Relaxed structures: Pnma SrSnO3(010) on P4/nmm BiOI(001)

1 cell of SrSnO3(010) on 2 of BiOI(001), with [100] along [110]; the film is strained by −1.2% and −1.2% in the plane and +1.1% along its normal. The learned potential PET-MAD placed the film on the substrate, for up to three pairs of terminations. DFT then relaxed up to 6 Å on each side of the interface, with the rest of the substrate held and the rest of the film rigid, and the same atoms of each slab alone.

The interface (8 Bi, 8 I, 38 O, 10 Sn and 10 Sr atoms), relaxed in r2SCAN+rVV10:
74
Lattice="3.9947 3.9947 0 -3.9947 3.9947 0 0 0 50.4" pbc="T T F"
I -1.999 3.998 6.659
I 1.996 3.998 6.659
Bi -0.003 1.995 8.517
Bi -0.003 5.989 8.517
O 0 0 9.734
O 0 3.994 9.734
O -1.998 5.99 9.733
O 1.997 5.99 9.733
Bi -1.997 3.995 10.954
Bi 1.997 3.995 10.954
I 0 1.997 12.797
I 0 5.992 12.797
I -1.997 3.995 15.898
I 1.997 3.995 15.898
Bi 0 1.997 17.741
Bi 0 5.992 17.741
O -1.997 1.997 18.962
O 1.994 1.998 18.962
O -0.003 3.994 18.959
O 3.99 3.998 18.959
Bi -1.99 3.998 20.179
Bi 2.004 3.997 20.174
I -0.015 5.996 22.027
I -0.013 1.999 22.054
O -3.579 3.822 25.113
O 0.059 4.184 25.114
Sr -1.886 5.782 25.261
Sr 2.013 5.883 25.262
O -0.213 1.951 26.954
O 2.178 3.553 26.957
Sn 0.184 3.939 27.146
Sn -3.824 3.951 27.145
O -1.818 4.322 27.396
O 0.554 5.944 27.401
O -0.097 0.15 29.199
Sr -1.721 2.079 29.215
O 0.371 3.666 29.199
Sr -1.689 6.042 29.215
O -1.816 4.246 30.963
O 0.478 5.946 30.955
Sn -3.813 3.951 31.236
Sn 0.182 3.951 31.236
O -0.11 1.955 31.52
O 2.18 3.654 31.508
O -3.522 3.732 33.278
O -0.021 4.254 33.278
Sr 2.093 5.817 33.279
Sr -1.946 5.866 33.279
O -0.109 1.955 35.037
O 2.18 3.655 35.047
Sn -3.813 3.95 35.32
Sn 0.182 3.951 35.32
O -1.816 4.246 35.592
O 0.476 5.947 35.602
O -0.11 0.175 37.361
Sr -1.73 2.083 37.362
O 0.386 3.648 37.361
Sr -1.688 6.028 37.361
O -1.816 4.246 39.13
O 0.478 5.946 39.121
Sn 0.184 3.947 39.394
Sn -3.815 3.951 39.394
O -0.129 1.952 39.682
O 2.179 3.637 39.671
O -3.538 3.736 41.425
O -0.022 4.233 41.426
Sr 2.109 5.816 41.491
Sr -1.945 5.878 41.488
O -0.037 1.95 43.238
O 2.177 3.727 43.238
Sn -3.793 3.9 43.438
Sn 0.134 3.969 43.44
O -1.83 4.309 43.703
O 0.542 5.932 43.71

The strained slab of Pnma SrSnO3(010) alone (30 O, 10 Sn and 10 Sr atoms), relaxed in r2SCAN+rVV10:
50
Lattice="3.9947 3.9947 0 -3.9947 3.9947 0 0 0 32" pbc="T T F"
O -3.575 3.832 6.702
O 0.058 4.198 6.703
Sr -1.877 5.784 6.857
Sr 2.007 5.893 6.856
O -0.215 1.961 8.541
O 2.179 3.562 8.545
Sn 0.185 3.947 8.733
Sn -3.823 3.962 8.733
O -1.817 4.334 8.987
O 0.557 5.954 8.988
O -0.097 0.16 10.787
Sr -1.718 2.09 10.804
O 0.374 3.675 10.787
Sr -1.686 6.053 10.806
O 0.48 5.957 12.543
O -1.814 4.256 12.551
Sn -3.811 3.961 12.825
Sn 0.185 3.961 12.825
O -0.108 1.966 13.108
O 2.183 3.665 13.097
O -3.519 3.743 14.866
O -0.018 4.264 14.866
Sr 2.096 5.827 14.867
Sr -1.943 5.876 14.867
O -0.106 1.965 16.626
O 2.183 3.666 16.635
Sn -3.81 3.961 16.908
Sn 0.185 3.962 16.908
O -1.813 4.256 17.18
O 0.478 5.957 17.19
O -0.107 0.185 18.95
O 0.388 3.659 18.949
Sr -1.685 6.039 18.95
Sr -1.727 2.093 18.95
O -1.814 4.256 20.718
O 0.48 5.957 20.71
Sn -3.812 3.961 20.982
Sn 0.186 3.958 20.982
O -0.126 1.962 21.27
O 2.181 3.647 21.259
O -3.535 3.747 23.013
O -0.019 4.243 23.015
Sr 2.112 5.826 23.079
Sr -1.943 5.888 23.076
O -0.035 1.96 24.826
O 2.18 3.737 24.826
Sn -3.79 3.911 25.026
Sn 0.137 3.98 25.028
O -1.827 4.319 25.291
O 0.545 5.942 25.299

The interface (8 Bi, 8 I, 38 O, 10 Sn and 10 Sr atoms), relaxed in r2SCAN+rVV10:
74
Lattice="3.9947 3.9947 0 -3.9947 3.9947 0 0 0 50.4" pbc="T T F"
I -1.999 3.998 6.722
I 1.996 3.998 6.722
Bi -0.003 1.995 8.58
Bi -0.003 5.989 8.58
O 0 0 9.797
O 0 3.994 9.797
O -1.998 5.99 9.796
O 1.997 5.99 9.796
Bi -1.997 3.995 11.017
Bi 1.997 3.995 11.017
I 0 1.997 12.86
I 0 5.992 12.86
I -1.997 3.995 15.961
I 1.997 3.995 15.961
Bi 0 1.997 17.804
Bi 0 5.992 17.804
O 1.997 1.996 19.023
O -0.001 3.994 19.024
O 3.994 3.994 19.023
O 1.997 5.99 19.024
Bi -1.995 3.992 20.24
Bi 1.994 3.997 20.24
I -0.014 2.003 22.065
I 0.008 5.976 22.064
O 2.033 2.381 25.068
O -3.591 4.012 25.062
Sn 0.07 1.981 25.348
Sn 0.003 6.044 25.348
O -0.165 4.024 25.544
O 2.045 5.808 25.543
Sr -2.013 3.895 27.289
Sr 1.915 3.96 27.29
O 0.325 1.813 27.354
O -0.161 6.303 27.354
O -0.255 4.026 29.096
O 2.047 5.718 29.103
Sn 0.048 2.029 29.386
Sn 0.05 6.021 29.386
O 2.045 2.329 29.653
O -3.646 4.024 29.661
O -0.244 2.246 31.416
Sr 2.174 4.104 31.416
Sr -1.864 4.154 31.417
O 0.252 5.719 31.416
O 2.045 2.322 33.184
O -3.651 4.022 33.176
Sn 0.048 2.027 33.458
Sn 0.048 6.022 33.458
O -0.244 4.026 33.741
O 2.047 5.725 33.73
O 0.339 1.808 35.499
Sr -2.035 3.893 35.5
Sr 1.915 3.942 35.501
O -0.154 6.325 35.499
O -0.242 4.026 37.259
O 2.046 5.726 37.269
Sn 0.048 2.027 37.541
Sn 0.048 6.022 37.541
O 2.045 2.322 37.813
O -3.653 4.023 37.823
O -0.239 2.225 39.581
Sr 2.174 4.121 39.558
Sr -1.853 4.152 39.559
O 0.239 5.728 39.581
O 2.041 2.404 41.376
O -3.57 4.019 41.372
Sn 0.036 2.026 41.631
Sn 0.048 6.008 41.63
O -0.351 4.02 41.83
O 2.043 5.622 41.822
Sr 1.978 3.849 43.51
Sr -2.125 3.951 43.512
O 0.279 1.894 43.663
O -0.081 6.258 43.662

The strained slab of Pnma SrSnO3(010) alone (30 O, 10 Sn and 10 Sr atoms), relaxed in r2SCAN+rVV10:
50
Lattice="3.9947 3.9947 0 -3.9947 3.9947 0 0 0 32" pbc="T T F"
O 2.032 2.37 6.713
O -3.602 4.009 6.706
Sn 0.07 1.976 6.981
Sn 0 6.042 6.981
O -0.159 4.021 7.174
O 2.043 5.812 7.172
Sr -2.015 3.895 8.923
Sr 1.917 3.958 8.926
O 0.319 1.815 8.987
O -0.156 6.298 8.986
O -0.26 4.025 10.731
O 2.047 5.711 10.739
Sn 0.047 2.03 11.021
Sn 0.052 6.02 11.021
O 2.046 2.335 11.28
O -3.639 4.024 11.288
O -0.243 2.246 13.05
Sr 2.175 4.105 13.051
Sr -1.863 4.154 13.051
O 0.253 5.72 13.05
O 2.046 2.323 14.819
O -3.65 4.023 14.811
Sn 0.049 2.027 15.092
Sn 0.049 6.022 15.092
O -0.243 4.027 15.376
O 2.048 5.726 15.364
O 0.34 1.809 17.134
Sr -2.034 3.894 17.135
Sr 1.916 3.942 17.135
O -0.153 6.326 17.134
O -0.242 4.026 18.893
O 2.047 5.727 18.903
Sn 0.049 2.027 19.176
Sn 0.049 6.023 19.176
O 2.046 2.323 19.448
O -3.652 4.024 19.458
O -0.239 2.225 21.216
Sr 2.175 4.122 21.192
Sr -1.852 4.152 21.194
O 0.239 5.728 21.215
O 2.042 2.405 23.01
O -3.569 4.019 23.006
Sn 0.037 2.027 23.265
Sn 0.049 6.009 23.264
O -0.35 4.021 23.465
O 2.043 5.622 23.456
Sr 1.978 3.849 25.144
Sr -2.124 3.951 25.147
O 0.28 1.895 25.297
O -0.08 6.259 25.296
